Relaxed structures: Ta5Se2

One point defect at a time was put into a sheet of Ta5Se2: Se vacancy; Ta vacancy (next to 14 Ta). The perfect cell has 28 atoms. Its lattice was held, and the atoms relaxed.

A sheet of Ta5Se2, relaxed in r2SCAN (VASP):
28
Lattice="6.7284 0 0 0 6.7284 0 0 0 21.9736" pbc="T T F"
Se 1.682 1.682 6.519
Se 5.046 1.682 6.519
Se 1.682 5.046 6.519
Se 5.046 5.046 6.519
Ta 0 0 7.772
Ta 3.364 0 7.772
Ta 0 3.364 7.772
Ta 3.364 3.364 7.772
Ta 1.682 1.682 9.387
Ta 5.046 1.682 9.387
Ta 1.682 5.046 9.387
Ta 5.046 5.046 9.387
Ta 0 0 10.987
Ta 3.364 0 10.987
Ta 0 3.364 10.987
Ta 3.364 3.364 10.987
Ta 1.682 1.682 12.586
Ta 5.046 1.682 12.586
Ta 1.682 5.046 12.586
Ta 5.046 5.046 12.586
Ta 0 0 14.202
Ta 3.364 0 14.202
Ta 0 3.364 14.202
Ta 3.364 3.364 14.202
Se 1.682 1.682 15.455
Se 5.046 1.682 15.455
Se 1.682 5.046 15.455
Se 5.046 5.046 15.455

A sheet of Ta5Se2, relaxed in PBEsol (Quantum ESPRESSO):
28
Lattice="6.6619 0 0 0 6.6619 0 0 0 21.9736" pbc="T T F"
Se 1.665 1.665 6.538
Se 4.996 1.665 6.538
Se 1.665 4.996 6.538
Se 4.996 4.996 6.538
Ta 0 0 7.789
Ta 3.331 0 7.789
Ta 0 3.331 7.789
Ta 3.331 3.331 7.789
Ta 1.665 1.665 9.4
Ta 4.996 1.665 9.4
Ta 1.665 4.996 9.4
Ta 4.996 4.996 9.4
Ta 0 0 10.987
Ta 3.331 0 10.987
Ta 0 3.331 10.987
Ta 3.331 3.331 10.987
Ta 1.665 1.665 12.574
Ta 4.996 1.665 12.574
Ta 1.665 4.996 12.574
Ta 4.996 4.996 12.574
Ta 0 0 14.184
Ta 3.331 0 14.184
Ta 0 3.331 14.184
Ta 3.331 3.331 14.184
Se 1.665 1.665 15.435
Se 4.996 1.665 15.435
Se 1.665 4.996 15.435
Se 4.996 4.996 15.435

A neutral Se vacancy in a sheet of Ta5Se2, 28-atom cell, relaxed in r2SCAN (VASP):
27
Lattice="6.7284 0 0 0 6.7284 0 0 0 21.9736" pbc="T T F"
Se 5.046 5.046 6.53
Se 5.046 1.682 6.555
Se 1.682 5.046 6.555
Ta 0.022 0.022 7.8
Ta 3.342 0.022 7.8
Ta 0.022 3.342 7.8
Ta 3.342 3.342 7.8
Ta 1.682 1.682 9.297
Ta 5.046 1.682 9.387
Ta 1.682 5.046 9.387
Ta 5.046 5.046 9.366
Ta 0.005 0.005 10.97
Ta 3.359 0.005 10.97
Ta 0.005 3.359 10.97
Ta 3.359 3.359 10.97
Ta 1.682 1.682 12.582
Ta 5.046 1.682 12.587
Ta 1.682 5.046 12.587
Ta 5.046 5.046 12.582
Ta 0.002 0.002 14.203
Ta 3.362 0.002 14.203
Ta 0.002 3.362 14.203
Ta 3.362 3.362 14.203
Se 5.046 5.046 15.445
Se 1.682 1.682 15.454
Se 5.046 1.682 15.456
Se 1.682 5.046 15.456

A neutral Se vacancy in a sheet of Ta5Se2, 28-atom cell, relaxed in PBEsol (Quantum ESPRESSO):
27
Lattice="6.6619 0 0 0 6.6619 0 0 0 21.9736" pbc="T T F"
Se 4.996 1.665 6.578
Se 1.665 4.996 6.578
Se 4.996 4.996 6.555
Ta 0.024 0.024 7.814
Ta 3.306 0.024 7.814
Ta 0.024 3.306 7.814
Ta 3.306 3.306 7.814
Ta 1.665 1.665 9.322
Ta 4.996 1.665 9.398
Ta 1.665 4.996 9.398
Ta 4.996 4.996 9.378
Ta 0.003 0.003 10.974
Ta 3.328 0.003 10.974
Ta 0.003 3.328 10.974
Ta 3.328 3.328 10.974
Ta 1.665 1.665 12.569
Ta 4.996 1.665 12.576
Ta 1.665 4.996 12.576
Ta 4.996 4.996 12.571
Ta 0.002 0.002 14.184
Ta 3.329 0.002 14.184
Ta 0.002 3.329 14.184
Ta 3.329 3.329 14.184
Se 1.665 1.665 15.432
Se 4.996 1.665 15.436
Se 1.665 4.996 15.436
Se 4.996 4.996 15.427

A neutral Ta vacancy (next to 14 Ta) in a sheet of Ta5Se2, 28-atom cell, relaxed in r2SCAN (VASP):
27
Lattice="6.7284 0 0 0 6.7284 0 0 0 21.9736" pbc="T T F"
Se 1.69 1.69 6.554
Se 5.038 1.69 6.554
Se 1.69 5.038 6.554
Se 5.038 5.038 6.554
Ta 0 0 7.678
Ta 3.364 0 7.828
Ta 0 3.364 7.828
Ta 3.364 3.364 7.878
Ta 1.636 1.636 9.441
Ta 5.092 1.636 9.441
Ta 1.636 5.092 9.441
Ta 5.092 5.092 9.441
Ta 3.364 0 10.987
Ta 0 3.364 10.987
Ta 3.364 3.364 10.987
Ta 1.636 1.636 12.532
Ta 5.092 1.636 12.532
Ta 1.636 5.092 12.532
Ta 5.092 5.092 12.532
Ta 3.364 0 14.146
Ta 0 3.364 14.146
Ta 3.364 3.364 14.096
Ta 0 0 14.296
Se 1.69 1.69 15.42
Se 5.038 1.69 15.42
Se 1.69 5.038 15.42
Se 5.038 5.038 15.42

A neutral Ta vacancy (next to 14 Ta) in a sheet of Ta5Se2, 28-atom cell, relaxed in PBEsol (Quantum ESPRESSO):
27
Lattice="6.6619 0 0 0 6.6619 0 0 0 21.9736" pbc="T T F"
Se 1.675 1.675 6.568
Se 4.987 1.675 6.568
Se 1.675 4.987 6.568
Se 4.987 4.987 6.568
Ta 0 0 7.702
Ta 3.331 0 7.84
Ta 0 3.331 7.84
Ta 3.331 3.331 7.885
Ta 1.621 1.621 9.45
Ta 5.04 1.621 9.45
Ta 1.621 5.04 9.45
Ta 5.04 5.04 9.45
Ta 3.331 0 10.987
Ta 0 3.331 10.987
Ta 3.331 3.331 10.987
Ta 1.621 1.621 12.523
Ta 5.04 1.621 12.523
Ta 1.621 5.04 12.523
Ta 5.04 5.04 12.523
Ta 3.331 0 14.133
Ta 0 3.331 14.133
Ta 3.331 3.331 14.088
Ta 0 0 14.271
Se 1.675 1.675 15.406
Se 4.987 1.675 15.406
Se 1.675 4.987 15.406
Se 4.987 4.987 15.406
